Relaxed structures from a DFT study of one Mg atom on free-standing monolayer 1H-MoSe2 with one Mo vacancy

They can include metastable forms and reference structures, such as a clean host or a free molecule. Learned potentials proposed many of the starting structures, and made any amorphous part.

A slab (MgMo26Se54), relaxed in r2SCAN+rVV10:
81
Lattice="14.8664 8.5831 0 -14.8664 8.5831 0 0 0 17" pbc="T T F"
Se 0.01 2.053 6.825
Se -4.947 4.754 6.835
Se -1.66 4.842 6.825
Se 1.668 4.84 6.827
Se 4.947 4.77 6.836
Se -9.874 7.613 6.831
Se -6.601 7.614 6.834
Se -3.31 7.643 6.838
Se 6.591 7.626 6.838
Se 9.842 7.597 6.825
Se 0 7.662 6.836
Se 3.306 7.656 6.833
Se -8.269 10.481 6.837
Se -4.979 10.473 6.833
Se -1.659 10.494 6.836
Se 1.654 10.502 6.837
Se 4.97 10.49 6.834
Se 8.275 10.487 6.835
Se -6.637 13.333 6.836
Se -3.359 13.299 6.827
Se 3.335 13.325 6.831
Se 6.624 13.34 6.839
Se -1.774 16.129 6.826
Se 1.733 16.164 6.811
Se 3.295 1.903 6.852
Se 11.612 10.461 6.869
Se -0.002 13.359 6.852
Mo 4.954 2.863 8.498
Mo -1.62 2.978 8.498
Mo 1.681 2.968 8.498
Mo -6.592 5.71 8.497
Mo -3.314 5.739 8.497
Mo 6.592 5.716 8.497
Mo 0 5.765 8.497
Mo 3.314 5.761 8.497
Mo 11.476 8.495 8.498
Mg -14.863 8.58 8.5
Mo -11.497 8.56 8.498
Mo -8.242 8.57 8.497
Mo -4.966 8.577 8.497
Mo -1.656 8.597 8.497
Mo 1.655 8.602 8.497
Mo 4.954 8.592 8.497
Mo 8.238 8.581 8.497
Mo -6.623 11.429 8.497
Mo -3.334 11.413 8.498
Mo -0.004 11.442 8.498
Mo 3.322 11.433 8.497
Mo 6.624 11.435 8.497
Mo 9.925 11.434 8.497
Mo -1.731 14.224 8.499
Mo -4.995 14.281 8.498
Mo 1.704 14.257 8.499
Mo 4.974 14.293 8.498
Se -3.255 1.878 10.126
Se 3.295 1.903 10.145
Se -0.002 13.358 10.145
Se 0.01 2.054 10.172
Se -4.947 4.754 10.159
Se -1.66 4.842 10.17
Se 1.668 4.841 10.169
Se 4.947 4.77 10.159
Se -9.873 7.613 10.164
Se -6.601 7.614 10.16
Se -3.31 7.642 10.157
Se 6.591 7.626 10.157
Se 9.842 7.597 10.17
Se 0 7.662 10.158
Se 3.306 7.657 10.162
Se -8.269 10.481 10.158
Se -4.979 10.472 10.162
Se -1.659 10.494 10.159
Se 1.654 10.501 10.158
Se 4.971 10.49 10.16
Se 8.274 10.487 10.159
Se -6.637 13.333 10.159
Se -3.36 13.298 10.169
Se 3.335 13.325 10.164
Se 6.625 13.34 10.155
Se -1.775 16.128 10.173
Se 1.733 16.164 10.189

A slab (MgMo26Se54), relaxed in r2SCAN+rVV10:
81
Lattice="14.8664 8.5831 0 -14.8664 8.5831 0 0 0 17" pbc="T T F"
Se -0.001 2.004 6.811
Se -8.231 4.754 6.839
Se -4.945 4.766 6.84
Se -1.659 4.81 6.833
Se 1.657 4.811 6.833
Se 4.943 4.766 6.84
Se 8.228 4.753 6.839
Se -13.082 7.566 6.827
Se -9.839 7.609 6.83
Se -6.582 7.619 6.836
Se -3.296 7.644 6.837
Se 3.294 7.644 6.838
Se 6.58 7.619 6.836
Se 9.837 7.609 6.829
Se 13.081 7.566 6.826
Se -0.001 7.652 6.842
Se -8.261 10.484 6.839
Se -4.966 10.48 6.841
Se -1.647 10.507 6.838
Se 1.644 10.507 6.838
Se 4.964 10.48 6.841
Se 8.259 10.484 6.839
Se -3.366 13.309 6.828
Se 3.364 13.309 6.828
Se -3.298 1.904 6.854
Se 3.296 1.903 6.854
Se -0.001 13.41 6.872
Mg -0.001 0.006 8.5
Mo -1.667 2.931 8.5
Mo 1.665 2.932 8.5
Mo 4.956 2.86 8.5
Mo -9.873 5.702 8.501
Mo -6.589 5.717 8.5
Mo -3.304 5.744 8.5
Mo -0.001 5.746 8.5
Mo 3.302 5.745 8.5
Mo 6.587 5.717 8.5
Mo 9.871 5.702 8.5
Mo -11.455 8.557 8.501
Mo -8.219 8.574 8.5
Mo -4.947 8.578 8.5
Mo -1.651 8.604 8.5
Mo 1.649 8.603 8.5
Mo 4.945 8.578 8.5
Mo 8.217 8.574 8.5
Mo 11.453 8.557 8.5
Mo -6.619 11.435 8.5
Mo -3.316 11.428 8.5
Mo 3.314 11.429 8.501
Mo 6.617 11.435 8.501
Mo 9.908 11.443 8.5
Mo -0.002 11.462 8.5
Mo -1.771 14.277 8.5
Mo 1.769 14.276 8.5
Se -3.298 1.904 10.146
Se 3.296 1.904 10.147
Se -0.001 13.41 10.129
Se -0.001 2.004 10.189
Se -8.231 4.754 10.162
Se -4.945 4.766 10.16
Se -1.659 4.81 10.166
Se 1.657 4.81 10.167
Se 4.943 4.766 10.161
Se 8.228 4.754 10.162
Se -13.083 7.567 10.174
Se -9.839 7.609 10.172
Se -6.582 7.619 10.165
Se -3.296 7.644 10.163
Se 3.294 7.644 10.163
Se 6.58 7.619 10.165
Se 9.837 7.609 10.171
Se 13.08 7.567 10.174
Se -0.001 7.652 10.159
Se -8.261 10.484 10.162
Se -4.966 10.48 10.16
Se -1.647 10.507 10.163
Se 1.644 10.507 10.163
Se 4.964 10.48 10.16
Se 8.259 10.484 10.162
Se -3.366 13.309 10.172
Se 3.363 13.309 10.173
